Relaxed structures: Ca2RhPt3

In Ca2RhPt3, every Rh atom was replaced by Co, Ni, Ag or Ir. Each began in the structure of Ca2RhPt3, and the atoms and the lattice relaxed within its symmetry.

Ca2RhPt3 (R-3m), relaxed in AM05 (VASP):
{"group": "R-3m", "cell": {"a": 5.346, "c": 13.042}, "sites": [["Ca", "6c", 0, 0, 0.3742], ["Pt", "9d", 0, 0.5, 0.5], ["Rh", "3a", 0, 0, 0]]}

Ca2RhPt3 (R-3m), relaxed in SCAN+rVV10 (VASP):
{"group": "R-3m", "cell": {"a": 5.312, "c": 13.019}, "sites": [["Ca", "6c", 0, 0, 0.3746], ["Pt", "9d", 0, 0.5, 0.5], ["Rh", "3a", 0, 0, 0]]}

Ca2RhPt3 (R-3m), relaxed in HISS (our DFT code):
{"group": "R-3m", "cell": {"a": 5.373, "c": 13.134}, "sites": [["Ca", "6c", 0, 0, 0.3743], ["Pt", "9d", 0, 0.5, 0.5], ["Rh", "3a", 0, 0, 0]]}

Ca2RhPt3 (R-3m), relaxed in optB88-vdW (SIESTA):
{"group": "R-3m", "cell": {"a": 5.425, "c": 13.237}, "sites": [["Ca", "6c", 0, 0, 0.374], ["Pt", "9d", 0, 0.5, 0.5], ["Rh", "3a", 0, 0, 0]]}

Ca2CoPt3 (R-3m), spin-polarized, not the ground state, relaxed in SCAN+rVV10 (VASP):
{"group": "R-3m", "cell": {"a": 5.403, "c": 12.342}, "sites": [["Ca", "6c", 0, 0, 0.3743], ["Co", "3a", 0, 0, 0], ["Pt", "9d", 0, 0.5, 0.5]]}

Ca2CoPt3 (R-3m), spin-polarized, not the ground state, relaxed in HISS (our DFT code):
{"group": "R-3m", "cell": {"a": 5.506, "c": 12.55}, "sites": [["Ca", "6c", 0, 0, 0.3738], ["Co", "3a", 0, 0, 0], ["Pt", "9d", 0, 0.5, 0.5]]}

Ca2NiPt3 (R-3m), relaxed in PBEsol (our DFT code):
{"group": "R-3m", "cell": {"a": 5.386, "c": 12.428}, "sites": [["Ca", "6c", 0, 0, 0.3742], ["Ni", "3a", 0, 0, 0], ["Pt", "9d", 0, 0.5, 0.5]]}

Ca2NiPt3 (R-3m), relaxed in AM05 (VASP):
{"group": "R-3m", "cell": {"a": 5.378, "c": 12.444}, "sites": [["Ca", "6c", 0, 0, 0.3743], ["Ni", "3a", 0, 0, 0], ["Pt", "9d", 0, 0.5, 0.5]]}

Ca2NiPt3 (R-3m), relaxed in SCAN+rVV10 (VASP):
{"group": "R-3m", "cell": {"a": 5.341, "c": 12.397}, "sites": [["Ca", "6c", 0, 0, 0.3749], ["Ni", "3a", 0, 0, 0], ["Pt", "9d", 0, 0.5, 0.5]]}

Ca2NiPt3 (R-3m), relaxed in HSE06 (our DFT code):
{"group": "R-3m", "cell": {"a": 5.424, "c": 12.56}, "sites": [["Ca", "6c", 0, 0, 0.374], ["Ni", "3a", 0, 0, 0], ["Pt", "9d", 0, 0.5, 0.5]]}

Ca2NiPt3 (R-3m), relaxed in HISS (our DFT code):
{"group": "R-3m", "cell": {"a": 5.409, "c": 12.566}, "sites": [["Ca", "6c", 0, 0, 0.374], ["Ni", "3a", 0, 0, 0], ["Pt", "9d", 0, 0.5, 0.5]]}

Ca2AgPt3 (R-3m), relaxed in AM05 (VASP):
{"group": "R-3m", "cell": {"a": 5.435, "c": 13.237}, "sites": [["Ag", "3a", 0, 0, 0], ["Ca", "6c", 0, 0, 0.3775], ["Pt", "9d", 0, 0.5, 0.5]]}

Ca2AgPt3 (R-3m), relaxed in SCAN+rVV10 (VASP):
{"group": "R-3m", "cell": {"a": 5.399, "c": 13.223}, "sites": [["Ag", "3a", 0, 0, 0], ["Ca", "6c", 0, 0, 0.3781], ["Pt", "9d", 0, 0.5, 0.5]]}

Ca2AgPt3 (R-3m), relaxed in HISS (our DFT code):
{"group": "R-3m", "cell": {"a": 5.492, "c": 13.355}, "sites": [["Ag", "3a", 0, 0, 0], ["Ca", "6c", 0, 0, 0.378], ["Pt", "9d", 0, 0.5, 0.5]]}

Ca2IrPt3 (R-3m), relaxed in PBEsol (our DFT code):
{"group": "R-3m", "cell": {"a": 5.359, "c": 13.07}, "sites": [["Ca", "6c", 0, 0, 0.3737], ["Ir", "3a", 0, 0, 0], ["Pt", "9d", 0, 0.5, 0.5]]}

Ca2IrPt3 (R-3m), relaxed in AM05 (VASP):
{"group": "R-3m", "cell": {"a": 5.352, "c": 13.06}, "sites": [["Ca", "6c", 0, 0, 0.3737], ["Ir", "3a", 0, 0, 0], ["Pt", "9d", 0, 0.5, 0.5]]}

Ca2IrPt3 (R-3m), relaxed in SCAN+rVV10 (VASP):
{"group": "R-3m", "cell": {"a": 5.318, "c": 12.947}, "sites": [["Ca", "6c", 0, 0, 0.3739], ["Ir", "3a", 0, 0, 0], ["Pt", "9d", 0, 0.5, 0.5]]}

Ca2IrPt3 (R-3m), relaxed in HSE06 (our DFT code):
{"group": "R-3m", "cell": {"a": 5.391, "c": 13.14}, "sites": [["Ca", "6c", 0, 0, 0.3737], ["Ir", "3a", 0, 0, 0], ["Pt", "9d", 0, 0.5, 0.5]]}

Ca2IrPt3 (R-3m), relaxed in HISS (our DFT code):
{"group": "R-3m", "cell": {"a": 5.378, "c": 13.122}, "sites": [["Ca", "6c", 0, 0, 0.3738], ["Ir", "3a", 0, 0, 0], ["Pt", "9d", 0, 0.5, 0.5]]}

Ca2IrPt3 (R-3m), relaxed in optB88-vdW (SIESTA):
{"group": "R-3m", "cell": {"a": 5.433, "c": 13.261}, "sites": [["Ca", "6c", 0, 0, 0.3737], ["Ir", "3a", 0, 0, 0], ["Pt", "9d", 0, 0.5, 0.5]]}
